Relaxed crystal structures

InSI (P21/c), relaxed in HSE06:
{"group": "P2_1/c", "cell": {"a": 9.267, "b": 7.125, "c": 7.732, "beta": 115.41}, "sites": [["In", "4e", 0.0628, 0.1892, 0.3999], ["S", "4e", 0.1051, 0.6595, 0.9109], ["I", "4e", 0.3255, 0.122, 0.1315]]}

Tb3In5S12 (P21/m), relaxed in HSE06:
{"group": "P2_1/m", "cell": {"a": 10.928, "b": 3.894, "c": 21.312, "beta": 95.92}, "sites": [["Tb", "2e", 0.0292, 0.25, 0.4118], ["Tb", "2e", 0.7133, 0.25, 0.7147], ["Tb", "2e", 0.9143, 0.25, 0.235], ["In", "2e", 0.2388, 0.25, 0.9406], ["In", "2e", 0.3506, 0.25, 0.6664], ["In", "2e", 0.5444, 0.25, 0.1752], ["In", "2e", 0.6508, 0.25, 0.5269], ["In", "2e", 0.8328, 0.25, 0.8858], ["S", "2e", 0.0593, 0.25, 0.8591], ["S", "2e", 0.1375, 0.25, 0.0386], ["S", "2e", 0.1644, 0.25, 0.2104], ["S", "2e", 0.2789, 0.25, 0.3877], ["S", "2e", 0.292, 0.25, 0.7823], ["S", "2e", 0.4216, 0.25, 0.5522], ["S", "2e", 0.4871, 0.25, 0.2905], ["S", "2e", 0.607, 0.25, 0.8408], ["S", "2e", 0.6224, 0.25, 0.0637], ["S", "2e", 0.7978, 0.25, 0.3489], ["S", "2e", 0.8755, 0.25, 0.5087], ["S", "2e", 0.9635, 0.25, 0.6843]]}

ScInS3 (Cmc21), relaxed in HSE06:
{"group": "Cmc2_1", "cell": {"a": 3.882, "b": 20.488, "c": 6.34}, "sites": [["Sc", "4a", 0, 0.1749, 0], ["In", "4a", 0, 0.3792, 0.061], ["S", "4a", 0, 0.0741, 0.7433], ["S", "4a", 0, 0.2725, 0.2676], ["S", "4a", 0, 0.3825, 0.682]]}

ScInS3 (I41/amd), relaxed in HSE06:
{"group": "I4_1/amd", "origin": 2, "cell": {"a": 7.634, "c": 32.118}, "sites": [["In", "8e", 0, 0.25, 0.2044], ["In", "8c", 0, 0, 0], ["Sc", "16h", 0, 0.982, 0.3326], ["S", "16h", 0, 0.9926, 0.2512], ["S", "16h", 0, 0.0194, 0.079], ["S", "16h", 0, 0.0225, 0.4132]]}

RbIn3S5 (P2/m), relaxed in HSE06:
{"group": "P2/m", "cell": {"a": 12.527, "b": 3.809, "c": 15.532, "beta": 113.2}, "sites": [["Rb", "1a", 0, 0, 0], ["Rb", "2n", 0.3633, 0.5, 0.5766], ["In", "1f", 0, 0.5, 0.5], ["In", "2m", 0.01, 0, 0.71], ["In", "2m", 0.3857, 0, 0.0707], ["In", "2n", 0.2817, 0.5, 0.2717], ["In", "2n", 0.3216, 0.5, 0.8363], ["S", "1e", 0.5, 0.5, 0], ["S", "2m", 0.1194, 0, 0.4629], ["S", "2m", 0.2321, 0, 0.9007], ["S", "2m", 0.3774, 0, 0.371], ["S", "2m", 0.4275, 0, 0.7838], ["S", "2n", 0.065, 0.5, 0.2153], ["S", "2n", 0.1353, 0.5, 0.6818], ["S", "2n", 0.2734, 0.5, 0.109]]}

InSI (I41/a), relaxed in HSE06:
{"group": "I4_1/a", "origin": 2, "cell": {"a": 19.888, "c": 9.901}, "sites": [["In", "16f", 0.1573, 0.9508, 0.3797], ["In", "16f", 0.3507, 0.9679, 0.5044], ["S", "16f", 0.25, 0.8928, 0.5105], ["S", "16f", 0.3251, 0.075, 0.6347], ["I", "16f", 0.0411, 0.8984, 0.4593], ["I", "16f", 0.4605, 0.9047, 0.5904]]}
